Relaxed point defects in In2SiO5 (C2/c)

Each is one defect in a periodic cell, named by the atoms that it adds and removes. Nearby atoms may have rearranged, and its site needn't be the most stable one. Unless it was free, the lattice is the bulk crystal's, which may come from another functional.

One O vacancy (In24O59Si12, charge +2), loosely relaxed in r2SCAN:
95
Lattice="-5.2814 0 8.8406 -6.8996 9.8459 0.0288 -6.8996 -9.8459 0.0288" pbc="T T T"
In -6.169 -4.673 0.077
In -7.642 -1.512 0.128
In -7.61 4.985 0.13
In -7.762 -8.335 0.209
O -10.001 -3.857 0.679
O -3.102 -0.565 0.652
O -10.126 2.723 0.705
O -7.49 -6.176 0.833
O -7.691 0.607 0.97
O -7.646 7.147 0.988
O -9.488 -1.38 1.23
O -13.381 0.233 1.25
O -6.463 3.537 1.152
O -9.457 5.157 1.239
O -6.624 -2.99 1.295
O -2.618 1.887 1.265
In -9.653 -5.825 1.381
In -2.809 -2.558 1.412
In -9.76 0.735 1.435
Si -10.369 -2.661 1.723
O -11.951 -2.288 1.711
Si -3.534 0.601 1.709
O -5.107 0.97 1.654
O -5.051 -5.438 1.771
Si -10.388 3.93 1.768
Si -6.046 3.917 2.667
O -11.359 -5.573 2.776
Si -6.09 -2.649 2.803
O -4.507 -2.281 2.756
Si -12.958 0.633 2.785
O -11.407 1.106 2.788
In -6.789 0.704 2.989
In -6.706 -5.88 3.103
In -13.618 -2.553 3.073
O -9.889 -3.067 3.228
O -3.093 0.217 3.224
O -13.948 1.852 3.234
O -6.955 5.16 3.198
O -6.98 -1.394 3.321
O -9.897 3.503 3.253
O -8.837 0.526 3.442
O -8.818 -6.03 3.453
O -8.793 7.118 3.46
O -6.425 2.696 3.674
O -6.451 -3.863 3.819
O -13.26 -0.581 3.812
In -8.81 4.971 4.335
In -8.906 -8.194 4.352
In -8.842 -1.613 4.369
In -10.274 -4.901 4.516
In -10.204 1.606 4.574
In -10.246 8.131 4.572
O -5.89 0.564 5.04
O -12.643 -2.752 5.077
O -12.614 3.841 5.074
O -10.272 5.989 5.437
O -10.256 -0.57 5.462
In -5.557 2.548 5.583
O -8.988 3.011 5.628
O -10.34 -7.221 5.671
O -12.084 -5.204 5.733
O -9.257 -3.527 5.718
O -5.192 -1.873 5.669
O -16.083 -0.219 5.669
O -12.049 1.389 5.662
In -12.329 -0.755 5.819
In -12.364 5.829 5.84
Si -6.134 -0.622 6.123
O -14.552 2.265 6.056
Si -12.966 2.65 6.113
O -7.677 5.543 6.123
Si -13.004 -3.906 6.161
O -7.688 -1.094 6.2
Si -8.781 -3.959 7.21
O -14.026 -0.969 7.17
Si -15.611 -0.606 7.172
O -6.956 2.327 7.213
Si -8.592 2.658 7.162
O -14.111 5.449 7.2
In -9.383 -0.766 7.503
In -16.012 2.594 7.5
In -9.369 5.832 7.473
O -5.609 -0.142 7.606
O -12.58 3.052 7.636
O -9.745 -5.234 7.705
O -12.543 -3.425 7.651
O -16.505 -1.871 7.682
O -9.504 1.397 7.652
O -11.44 -0.52 7.886
O -11.462 6.015 7.855
O -15.973 0.611 8.208
O -8.957 3.855 8.191
O -9.14 -2.786 8.283
In -11.459 1.608 8.71
In -11.465 8.153 8.733

One O vacancy (In24O59Si12, charge +1, atomic moments summing to 0.6 μB), loosely relaxed in r2SCAN:
95
Lattice="-5.2814 0 8.8406 -6.8996 9.8459 0.0288 -6.8996 -9.8459 0.0288" pbc="T T T"
In -6.148 -4.687 0.048
In -7.529 -8.176 0.121
In -7.64 -1.527 0.13
In -7.611 4.967 0.124
O -3.128 -0.586 0.641
O -10.001 -3.86 0.674
O -10.129 2.712 0.699
O -7.524 -6.046 0.902
O -7.663 0.594 0.991
O -7.638 7.123 0.997
O -9.476 -1.389 1.246
O -2.515 1.867 1.189
O -6.489 3.523 1.186
O -9.45 5.151 1.24
O -6.586 -2.987 1.279
O -13.4 0.188 1.273
In -9.664 -5.845 1.383
In -2.803 -2.559 1.403
In -9.742 0.738 1.439
Si -10.364 -2.672 1.725
O -11.946 -2.3 1.718
Si -3.466 0.624 1.676
O -5.045 1.024 1.663
O -5.037 -5.431 1.775
Si -10.383 3.919 1.757
Si -6.047 3.914 2.692
O -11.366 -5.553 2.766
Si -6.076 -2.643 2.792
O -4.495 -2.272 2.754
Si -12.962 0.618 2.787
O -11.402 1.07 2.795
In -6.753 0.716 3.002
In -6.715 -5.862 3.086
In -13.619 -2.555 3.076
O -9.885 -3.075 3.23
O -3.029 0.224 3.194
O -13.917 1.86 3.249
O -9.889 3.49 3.243
O -6.96 5.157 3.218
O -6.979 -1.389 3.292
O -8.816 -6.031 3.447
O -8.82 0.546 3.455
O -8.793 7.116 3.463
O -6.406 2.701 3.714
O -6.439 -3.853 3.811
O -13.278 -0.583 3.83
In -8.818 4.963 4.336
In -8.873 -8.179 4.351
In -8.84 -1.609 4.357
In -10.265 -4.933 4.534
In -10.233 1.6 4.58
In -10.242 8.146 4.562
O -5.872 0.553 5.04
O -12.657 -2.744 5.08
O -12.68 3.838 5.094
O -10.277 5.985 5.43
O -10.339 -7.171 5.549
O -10.265 -0.565 5.453
O -5.196 -1.887 5.635
O -9.079 3.04 5.645
O -12.088 -5.188 5.73
O -9.238 -3.517 5.7
O -16.096 -0.212 5.686
O -12.098 1.393 5.675
In -5.538 2.54 5.652
In -12.338 -0.752 5.826
In -12.363 5.823 5.836
Si -6.129 -0.638 6.115
O -14.613 2.267 6.138
Si -13.026 2.649 6.144
O -7.683 5.538 6.129
Si -13.01 -3.901 6.164
O -7.69 -1.096 6.178
Si -8.762 -3.949 7.193
O -14.031 -0.997 7.17
Si -15.613 -0.627 7.183
O -7.025 2.323 7.174
Si -8.641 2.658 7.163
O -14.089 5.485 7.196
In -9.377 -0.764 7.5
In -16.252 2.526 7.526
In -9.374 5.819 7.475
O -5.608 -0.19 7.599
O -9.55 1.391 7.638
O -12.572 3.059 7.649
O -9.726 -5.212 7.681
O -12.548 -3.415 7.65
O -16.51 -1.896 7.673
O -11.443 -0.529 7.885
O -11.461 6.004 7.858
O -9.005 3.843 8.209
O -9.129 -2.781 8.269
O -15.957 0.557 8.25
In -11.456 1.611 8.724
In -11.468 8.155 8.745

One Si vacancy (In24O60Si11, charge -4), loosely relaxed in r2SCAN:
95
Lattice="-5.2814 0 8.8406 -6.8996 9.8459 0.0288 -6.8996 -9.8459 0.0288" pbc="T T T"
In -6.131 -4.881 0.038
In -7.585 -8.137 0.138
O -9.435 2.901 0.083
In -7.991 4.519 0.117
In -7.696 -1.497 0.221
O -10.077 -3.831 0.639
O -3.219 -0.59 0.675
O -7.717 -6.04 0.861
O -7.659 0.641 1.119
O -7.636 7.41 1.093
O -6.616 -2.945 1.312
O -9.484 -1.34 1.274
O -13.423 0.254 1.26
O -2.562 1.859 1.252
O -6.52 3.432 1.255
In -9.719 -5.805 1.387
In -2.793 -2.541 1.382
In -9.614 1.437 1.537
O -9.322 5.301 1.509
Si -10.358 -2.626 1.7
Si -3.482 0.61 1.729
O -5.162 -5.331 1.785
O -11.939 -2.263 1.752
O -5.053 1.012 1.765
O -11.35 0.966 2.743
Si -6.073 3.914 2.746
O -11.391 -5.518 2.753
Si -6.058 -2.666 2.809
O -4.481 -2.265 2.793
Si -12.926 0.617 2.755
In -6.687 -5.821 3.012
In -13.646 -2.563 3.082
In -6.738 0.744 3.132
O -9.534 2.96 3.112
O -9.881 -3.09 3.198
O -2.997 0.204 3.228
O -13.863 1.874 3.239
O -6.992 5.155 3.227
O -6.895 -1.37 3.34
O -8.768 -5.976 3.423
O -8.796 7.207 3.516
O -8.756 0.42 3.596
In -9.22 4.935 3.606
O -13.277 -0.567 3.819
O -6.301 2.709 3.815
O -6.469 -3.797 3.904
In -8.805 -8.162 4.312
In -8.827 -1.616 4.316
In -10.251 -4.962 4.538
In -10.191 1.573 4.571
In -10.242 8.141 4.619
O -12.741 -2.725 5.131
O -5.757 0.568 5.124
O -12.663 3.817 5.053
O -10.31 5.874 5.265
O -10.239 -7.086 5.389
O -10.303 -0.665 5.499
O -9.179 -3.472 5.617
O -12.084 1.322 5.574
O -12.115 -5.147 5.657
O -5.172 -1.892 5.721
O -16.125 -0.179 5.747
In -5.425 2.572 5.841
O -9.325 3.035 5.783
In -12.387 -0.771 5.858
In -12.354 5.783 5.875
O -14.532 2.202 6.08
Si -12.956 2.596 6.073
Si -13.052 -3.915 6.214
O -7.684 -1.048 6.159
Si -6.114 -0.629 6.162
O -7.698 5.539 6.26
Si -8.755 -3.905 7.124
O -14.074 -0.968 7.225
O -7.156 2.239 7.161
Si -8.74 2.626 7.209
O -14.101 5.468 7.157
Si -15.659 -0.569 7.27
In -9.446 5.738 7.379
O -9.729 -5.126 7.53
In -9.411 -0.761 7.486
In -16.202 2.601 7.509
O -12.351 3.007 7.521
O -16.553 -1.899 7.648
O -12.454 -3.461 7.668
O -5.66 -0.209 7.657
O -11.4 -7.186 7.834
O -9.588 1.338 7.765
O -11.501 -0.523 7.932
O -11.532 5.894 7.902
O -9.054 -2.723 8.188
O -16.01 0.606 8.321
O -9.085 3.799 8.28
In -11.466 1.592 8.812
In -11.458 8.131 8.757

One Si vacancy (In24O60Si11, charge -3, atomic moments summing to 0.9 μB), loosely relaxed in r2SCAN:
95
Lattice="-5.2814 0 8.8406 -6.8996 9.8459 0.0288 -6.8996 -9.8459 0.0288" pbc="T T T"
In -7.586 -8.158 0.135
In -7.802 4.654 0.072
In -7.727 -1.454 0.245
O -9.47 3.084 0.178
O -10.077 -3.823 0.648
O -3.186 -0.612 0.678
O -7.698 -6.064 0.864
O -7.682 7.151 1.028
O -7.688 0.691 1.113
O -2.569 1.85 1.243
O -6.476 3.445 1.24
O -6.648 -2.931 1.288
O -9.52 -1.321 1.295
O -13.477 0.183 1.276
In -9.702 -5.809 1.389
In -2.86 -2.599 1.388
O -9.239 5.193 1.541
In -9.622 1.493 1.569
O -5.151 -5.256 1.747
Si -10.385 -2.618 1.707
O -11.986 -2.295 1.739
Si -3.473 0.591 1.727
O -5.051 0.976 1.755
O -11.365 0.946 2.729
Si -6.048 3.902 2.744
O -11.374 -5.518 2.757
Si -6.079 -2.67 2.783
O -4.497 -2.268 2.775
Si -12.94 0.59 2.752
In -6.655 -5.831 2.986
In -13.658 -2.582 3.086
In -6.735 0.737 3.131
O -9.924 -3.073 3.212
O -2.986 0.196 3.231
O -13.856 1.867 3.227
O -9.628 3 3.155
O -6.99 5.134 3.228
O -6.912 -1.373 3.325
O -8.748 -5.969 3.415
O -8.821 7.155 3.463
O -8.761 0.45 3.603
O -13.304 -0.584 3.826
O -6.308 2.701 3.806
O -6.473 -3.805 3.88
In -9.101 4.852 3.875
In -8.801 -8.145 4.303
In -8.842 -1.6 4.308
In -10.234 -4.957 4.537
In -10.215 1.559 4.599
In -10.233 8.16 4.6
O -12.639 3.819 5.05
O -12.747 -2.732 5.113
O -5.76 0.562 5.127
O -10.292 5.917 5.309
O -10.233 -7.077 5.381
O -10.313 -0.655 5.51
O -12.119 -5.162 5.636
O -9.168 -3.455 5.617
O -12.102 1.322 5.594
O -5.172 -1.893 5.699
O -16.126 -0.182 5.76
In -5.408 2.557 5.838
O -9.286 3.071 5.757
In -12.358 5.8 5.832
In -12.395 -0.782 5.872
O -14.539 2.234 6.091
Si -12.961 2.611 6.078
Si -13.062 -3.934 6.179
O -7.693 -1.053 6.157
Si -6.122 -0.64 6.156
O -7.723 5.521 6.162
Si -8.743 -3.903 7.117
O -14.078 -0.983 7.233
O -7.144 2.238 7.155
Si -8.721 2.644 7.196
O -14.082 5.489 7.154
Si -15.656 -0.545 7.289
In -9.406 5.78 7.407
O -9.737 -5.113 7.505
In -9.403 -0.759 7.498
In -16.191 2.64 7.511
O -12.381 3.01 7.542
O -12.513 -3.488 7.647
O -16.56 -1.86 7.698
O -5.673 -0.245 7.662
O -9.588 1.358 7.729
O -11.387 -7.22 7.833
O -11.505 5.895 7.876
O -11.498 -0.524 7.952
O -9.054 -2.742 8.212
O -15.923 0.673 8.325
O -9.058 3.819 8.266
In -11.442 -4.864 8.847
In -11.451 1.59 8.811
In -11.51 8.094 8.764

One In vacancy (In23O60Si12, charge -3), loosely relaxed in r2SCAN:
95
Lattice="-5.2814 0 8.8406 -6.8996 9.8459 0.0288 -6.8996 -9.8459 0.0288" pbc="T T T"
In -7.619 -8.178 0.132
In -7.625 -1.596 0.164
In -7.561 4.986 0.216
O -10.087 2.742 0.56
O -10.036 -3.83 0.667
O -3.167 -0.57 0.691
O -7.651 7.102 0.869
O -7.611 -6 1.009
O -7.673 0.587 1.028
O -6.457 3.418 1.191
O -9.461 5.141 1.249
O -6.601 -3.081 1.289
O -9.468 -1.372 1.254
O -13.479 0.197 1.276
O -2.542 1.873 1.274
In -9.687 -5.807 1.386
In -2.791 -2.56 1.398
In -9.725 0.806 1.437
O -5.027 -5.522 1.718
Si -10.389 -2.643 1.708
O -11.957 -2.212 1.723
Si -3.515 0.632 1.726
O -5.1 0.995 1.7
Si -10.341 3.858 1.747
O -4.51 -2.284 2.731
Si -6.021 3.934 2.685
O -11.309 -5.612 2.764
Si -6.077 -2.661 2.775
Si -12.98 0.583 2.774
O -11.4 0.916 2.756
O -6.855 5.262 2.908
In -6.696 -5.835 3.064
In -13.66 -2.567 3.096
In -6.753 0.773 3.08
O -9.898 3.16 3.091
O -9.925 -3.047 3.227
O -8.749 7.662 3.247
O -6.977 -1.389 3.252
O -3.161 0.313 3.274
O -13.87 1.87 3.255
O -8.759 -5.995 3.471
O -8.809 0.5 3.497
O -6.413 -3.852 3.825
O -6.363 2.766 3.772
O -13.283 -0.573 3.856
In -8.855 -8.171 4.319
In -8.846 -1.582 4.346
In -10.216 -4.957 4.541
In -10.251 1.658 4.522
In -10.22 8.088 4.582
O -12.755 -2.708 5.124
O -5.873 0.624 5.098
O -12.685 3.833 5.094
O -10.298 -7.125 5.429
O -10.257 6.131 5.383
O -10.291 -0.591 5.48
O -9.13 -3.487 5.646
O -5.246 -1.842 5.637
O -12.033 -5.122 5.651
O -16.082 -0.204 5.71
O -12.121 1.376 5.672
In -12.36 -0.745 5.843
In -5.512 2.619 5.79
O -9.369 2.963 5.81
In -12.264 5.822 5.834
Si -6.146 -0.593 6.134
O -14.609 2.25 6.123
Si -13.028 2.643 6.144
Si -12.978 -3.9 6.205
O -7.717 -1.013 6.165
O -14.444 -4.431 6.422
Si -8.662 -3.909 7.153
O -14.038 -1.023 7.212
Si -15.621 -0.631 7.205
O -7.16 2.23 7.177
Si -8.754 2.612 7.226
O -13.991 5.533 7.185
In -9.348 5.748 7.282
In -9.397 -0.752 7.519
In -16.299 2.536 7.472
O -9.611 -5.16 7.6
O -12.318 -3.406 7.628
O -5.634 -0.193 7.628
O -16.509 -1.908 7.68
O -12.591 3.045 7.651
O -9.58 1.337 7.837
O -11.472 -7.103 7.87
O -11.474 -0.547 7.915
O -11.381 5.914 7.875
O -9.023 -2.73 8.215
O -15.965 0.556 8.255
O -9.048 3.815 8.279
In -11.452 8.121 8.711
In -11.431 -4.945 8.77
In -11.493 1.609 8.761

One In vacancy (In23O60Si12, charge -2, atomic moments summing to 0.8 μB), loosely relaxed in r2SCAN:
95
Lattice="-5.2814 0 8.8406 -6.8996 9.8459 0.0288 -6.8996 -9.8459 0.0288" pbc="T T T"
In -7.617 -8.17 0.11
In -7.627 -1.592 0.155
In -7.53 4.978 0.235
O -10.102 2.72 0.583
O -10.038 -3.836 0.699
O -3.122 -0.592 0.679
O -7.635 7.114 0.885
O -7.606 -6.003 1.004
O -7.667 0.583 1.033
O -6.394 3.399 1.164
O -9.444 5.122 1.23
O -6.605 -3.074 1.282
O -9.469 -1.381 1.255
O -13.474 0.212 1.262
O -2.531 1.87 1.258
In -9.666 -5.821 1.418
In -2.797 -2.592 1.406
In -9.731 0.785 1.44
O -5.029 -5.488 1.69
Si -10.395 -2.638 1.733
O -11.965 -2.217 1.734
Si -3.485 0.615 1.7
O -5.07 0.96 1.728
Si -10.353 3.86 1.744
O -4.531 -2.209 2.713
Si -5.99 3.913 2.67
O -11.283 -5.629 2.782
Si -6.087 -2.642 2.762
Si -12.987 0.576 2.771
O -11.398 0.861 2.778
O -6.831 5.249 2.826
In -6.67 -5.833 3.045
In -13.698 -2.583 3.115
In -6.758 0.763 3.072
O -9.971 3.207 3.128
O -9.932 -3.047 3.245
O -3.039 0.284 3.232
O -13.844 1.886 3.247
O -7.003 -1.397 3.264
O -8.833 7.395 3.349
O -8.731 -5.978 3.487
O -8.813 0.518 3.499
O -6.37 -3.85 3.81
O -13.374 -0.576 3.839
O -6.362 2.757 3.759
In -8.82 -8.125 4.315
In -8.863 -1.569 4.35
In -10.259 1.671 4.523
In -10.266 8.283 4.499
In -10.215 -4.954 4.561
O -12.738 -2.703 5.109
O -5.813 0.589 5.069
O -12.688 3.847 5.11
O -10.295 -7.121 5.414
O -10.295 -0.584 5.489
O -10.264 6.228 5.453
O -12.063 -5.123 5.646
O -5.22 -1.868 5.623
O -9.112 -3.487 5.654
O -16.101 -0.17 5.721
O -12.139 1.376 5.654
In -12.37 -0.735 5.833
In -5.504 2.608 5.77
O -9.402 2.974 5.832
In -12.384 5.824 5.835
Si -6.129 -0.606 6.122
O -14.609 2.265 6.137
Si -13.004 -3.891 6.187
O -7.7 -1.014 6.159
Si -13.025 2.645 6.156
O -14.502 -4.369 6.355
O -7.159 2.217 7.145
Si -8.679 -3.912 7.17
O -14.047 -1.022 7.202
Si -15.627 -0.632 7.205
Si -8.751 2.604 7.226
O -14.003 5.54 7.227
In -9.281 5.758 7.435
In -9.393 -0.758 7.517
In -16.302 2.525 7.479
O -9.623 -5.171 7.589
O -12.376 -3.42 7.63
O -5.614 -0.197 7.608
O -16.519 -1.915 7.67
O -12.579 3.043 7.659
O -11.376 5.925 7.786
O -11.476 -7.102 7.85
O -11.474 -0.548 7.91
O -9.564 1.329 7.856
O -9.052 -2.738 8.232
O -15.979 0.543 8.265
O -9.006 3.806 8.296
In -11.442 8.179 8.748
In -11.441 -4.943 8.751
In -11.48 1.591 8.763

One interstitial O atom (In24O61Si12, charge -2), loosely relaxed in r2SCAN:
97
Lattice="-5.2814 0 8.8406 -6.8996 9.8459 0.0288 -6.8996 -9.8459 0.0288" pbc="T T T"
In -7.738 -1.672 0.04
In -7.649 -8.169 0.122
In -7.543 4.983 0.168
O -3.193 -0.585 0.693
O -10.03 2.689 0.665
O -10.115 -3.884 0.831
O -7.635 -6.021 1.029
O -7.649 7.163 1.014
O -7.646 0.539 1.098
O -2.571 1.855 1.237
O -9.438 5.154 1.241
O -6.572 -3.053 1.253
O -13.463 0.239 1.26
O -6.561 3.465 1.264
In -9.733 -5.866 1.422
In -2.83 -2.556 1.447
In -9.723 0.69 1.394
O -9.439 -1.434 1.468
O -5.024 -5.558 1.717
O -11.982 -2.2 1.725
Si -3.514 0.614 1.741
O -5.077 1.05 1.737
Si -10.343 3.885 1.718
Si -10.43 -2.67 1.839
O -11.392 1.089 2.729
O -11.386 -5.64 2.802
Si -6.085 -2.653 2.758
O -4.506 -2.251 2.795
Si -12.951 0.641 2.75
Si -6.074 3.88 2.758
In -6.731 -5.833 3.08
In -13.662 -2.522 3.096
In -6.761 0.716 3.081
O -3.047 0.211 3.243
O -9.857 3.482 3.215
O -6.964 5.18 3.198
O -7.015 -1.417 3.284
O -13.877 1.88 3.268
O -10.069 -3.089 3.369
O -8.801 -6.033 3.469
O -8.836 0.545 3.506
O -8.822 7.123 3.495
O -6.4 -3.869 3.793
O -13.225 -0.565 3.787
O -6.473 2.719 3.828
In -8.902 -1.591 4.339
In -8.799 -8.236 4.381
In -8.809 4.925 4.36
In -10.206 -5.015 4.593
In -10.268 1.599 4.562
In -10.216 8.155 4.74
O -5.827 0.566 5.087
O -12.633 3.871 5.102
O -12.837 -2.676 5.163
O -10.295 -7.214 5.451
O -10.352 -0.575 5.464
O -10.238 5.992 5.453
O -12.065 -5.166 5.576
O -5.328 -1.905 5.596
O -15.761 -0.268 5.615
O -12.098 1.451 5.621
O -9.118 -3.545 5.692
O -9.229 3.052 5.677
In -5.477 2.553 5.807
In -12.428 -0.677 5.881
In -12.304 5.823 5.869
Si -13.013 -3.953 6.145
O -7.78 -1.004 6.115
Si -6.197 -0.633 6.12
O -14.619 2.443 6.124
O -7.627 5.299 6.115
Si -13.013 2.687 6.159
Si -8.664 -3.954 7.199
Si -15.427 -0.718 7.216
O -7.163 2.273 7.161
Si -8.744 2.694 7.187
O -13.977 5.523 7.229
O -16.941 -1.642 7.258
O -13.835 -0.048 7.264
In -9.389 -0.76 7.518
In -16.27 2.437 7.529
In -9.243 6.032 7.51
O -12.408 -3.6 7.608
O -14.689 -2.213 7.609
O -5.799 -0.212 7.637
O -9.577 -5.226 7.662
O -9.638 1.413 7.69
O -12.522 3.059 7.662
O -11.456 -7.142 7.883
O -11.373 5.997 7.918
O -11.406 -0.64 7.985
O -8.998 -2.756 8.245
O -9.022 3.91 8.217
O -16.045 0.429 8.325
In -11.543 1.512 8.742
In -11.486 8.222 8.724
In -11.433 -5.002 8.784

One interstitial O atom (In24O61Si12, charge -1, atomic moments summing to 0.9 μB), loosely relaxed in r2SCAN:
97
Lattice="-5.2814 0 8.8406 -6.8996 9.8459 0.0288 -6.8996 -9.8459 0.0288" pbc="T T T"
In -7.63 -8.195 0.147
In -7.622 -1.695 0.195
In -7.589 4.967 0.156
O -10.028 -3.853 0.709
O -3.203 -0.59 0.66
O -10.036 2.689 0.677
O -7.633 -6.045 1.044
O -7.635 7.135 1.02
O -7.663 0.513 1.074
O -2.587 1.856 1.224
O -9.46 5.152 1.249
O -6.54 -3.12 1.297
O -9.461 -1.424 1.334
O -13.475 0.196 1.3
O -6.573 3.466 1.257
In -9.717 -5.854 1.419
In -2.814 -2.557 1.412
In -9.746 0.701 1.413
O -5.04 -5.573 1.738
Si -3.521 0.607 1.712
O -5.092 1.021 1.718
Si -10.358 3.879 1.735
Si -10.389 -2.685 1.776
O -11.959 -2.274 1.754
O -11.403 -5.566 2.765
Si -6.07 -2.678 2.794
O -4.495 -2.268 2.787
Si -12.979 0.613 2.793
O -11.41 1.036 2.765
Si -6.079 3.879 2.751
In -6.741 -5.847 3.098
In -13.634 -2.56 3.109
In -6.766 0.708 3.083
O -3.042 0.194 3.211
O -9.863 3.47 3.229
O -6.991 5.15 3.224
O -9.935 -3.111 3.277
O -7.006 -1.429 3.269
O -13.9 1.865 3.284
O -8.826 -6.032 3.464
O -8.84 0.523 3.499
O -8.807 7.11 3.479
O -6.404 -3.871 3.84
O -13.297 -0.582 3.841
O -6.421 2.695 3.809
In -8.85 -8.21 4.358
In -8.886 -1.62 4.369
In -8.827 4.935 4.367
In -10.249 -5.01 4.582
In -10.262 1.591 4.568
In -10.234 8.148 4.628
O -12.699 -2.72 5.127
O -5.846 0.551 5.093
O -12.618 3.859 5.091
O -10.317 -7.182 5.44
O -10.261 6.001 5.446
O -10.335 -0.593 5.475
O -12.113 -5.194 5.616
O -12.085 1.434 5.621
O -9.177 -3.544 5.69
O -5.236 -1.894 5.651
O -16.03 -0.23 5.692
O -9.194 3.049 5.682
In -5.488 2.53 5.821
In -12.45 -0.712 5.903
In -12.33 5.816 5.87
O -7.739 -1.058 6.149
Si -6.165 -0.646 6.143
O -14.635 2.474 6.09
Si -13.011 2.673 6.139
Si -12.999 -3.931 6.168
O -7.666 5.455 6.154
O -13.993 0.375 7.08
Si -8.701 -3.946 7.193
Si -15.479 -0.596 7.222
O -7.164 2.23 7.185
Si -8.741 2.652 7.193
O -14.012 5.543 7.219
O -14.187 -1.707 7.309
In -9.426 -0.769 7.498
In -16.285 2.467 7.521
In -9.325 5.901 7.494
O -16.604 -1.838 7.612
O -5.713 -0.228 7.648
O -12.543 3.061 7.648
O -9.594 -5.227 7.67
O -12.443 -3.603 7.66
O -9.668 1.393 7.678
O -11.466 -7.15 7.89
O -11.495 -0.613 7.928
O -11.42 5.984 7.905
O -9.056 -2.756 8.244
O -9.04 3.865 8.229
O -16.128 0.477 8.342
In -11.444 -5.036 8.786
In -11.562 1.546 8.756
In -11.453 8.192 8.759

One interstitial Si atom (In24O60Si13, charge +4), loosely relaxed in r2SCAN:
97
Lattice="-5.2814 0 8.8406 -6.8996 9.8459 0.0288 -6.8996 -9.8459 0.0288" pbc="T T T"
In -7.655 -1.488 0.043
In -7.588 4.927 0.203
O -10.143 -3.88 0.64
O -2.992 -0.502 0.581
O -10.053 2.733 0.658
O -9.535 -1.313 1.049
O -7.617 0.594 1.031
O -7.564 7.06 1.076
O -7.797 -5.252 1.248
O -9.466 5.172 1.223
In -9.944 -5.917 1.324
In -2.745 -2.528 1.33
O -13.473 0.074 1.28
O -2.447 1.924 1.259
O -6.36 3.53 1.256
In -9.73 0.778 1.408
O -7.017 -2.928 1.477
O -5.113 -5.523 1.568
Si -10.327 -2.603 1.597
Si -3.404 0.631 1.691
O -4.973 1.043 1.688
Si -10.406 3.936 1.682
O -11.844 -2.242 1.954
Si -8.012 -4.131 2.495
O -4.523 -2.301 2.61
Si -6.083 -2.492 2.781
Si -13.025 0.568 2.763
O -11.489 1.099 2.753
Si -5.999 3.923 2.795
O -11.301 -5.524 2.918
O -9.298 -3.066 2.878
In -6.721 0.805 3.04
In -6.333 -6.127 3.155
In -13.638 -2.576 3.159
O -2.955 0.116 3.166
O -14.023 1.834 3.187
O -10.098 3.559 3.235
O -6.964 5.142 3.26
O -8.595 -5.431 3.436
O -6.906 -1.273 3.41
O -8.841 0.579 3.416
O -8.838 7.066 3.427
O -6.652 -3.869 3.561
O -6.354 2.717 3.821
O -13.398 -0.555 3.876
In -8.845 4.934 4.311
In -8.818 -1.484 4.388
In -8.794 -8.479 4.486
In -10.277 1.607 4.538
In -10.271 8.068 4.522
In -10.2 -5.125 4.787
O -12.594 -2.741 5.093
O -5.727 0.538 5.068
O -12.72 3.905 5.178
O -10.23 -7.191 5.398
O -10.299 -0.522 5.416
O -10.304 5.968 5.424
O -5.291 -1.994 5.466
O -9.198 -3.428 5.616
O -12.128 1.442 5.624
O -9.126 3.048 5.592
O -16.197 -0.309 5.73
O -12.09 -5.212 5.833
In -12.359 -0.718 5.811
In -5.462 2.495 5.801
In -12.323 5.814 6.012
Si -6.103 -0.693 6.055
O -7.684 5.584 6.085
Si -13.007 -3.884 6.172
O -7.695 -1.01 6.161
O -14.604 2.22 6.169
Si -13.037 2.655 6.208
Si -8.722 -3.861 7.139
O -14.061 -0.991 7.116
O -7.138 2.111 7.12
Si -8.689 2.609 7.093
Si -15.647 -0.651 7.228
O -14.048 5.58 7.231
In -9.345 5.81 7.416
O -9.662 -5.175 7.492
In -9.383 -0.725 7.486
In -16.296 2.53 7.543
O -5.541 -0.386 7.557
O -9.639 1.404 7.622
O -12.548 -3.447 7.69
O -16.512 -1.929 7.744
O -12.567 3.078 7.697
O -11.45 -0.522 7.853
O -11.406 5.956 7.941
O -11.551 -7.158 8.004
O -8.964 3.83 8.126
O -9.102 -2.718 8.234
O -15.993 0.571 8.238
In -11.549 -5.078 8.579
In -12.98 -8.558 8.817
In -11.442 1.619 8.771
In -11.41 8.07 8.837
